Relaxed crystal structures

HfTiC2 (R-3m), relaxed in PBEsol:
{"group": "R-3m", "cell": {"a": 3.158, "c": 15.391}, "sites": [["Hf", "3a", 0, 0, 0], ["Ti", "3b", 0, 0, 0.5], ["C", "6c", 0, 0, 0.2457]]}
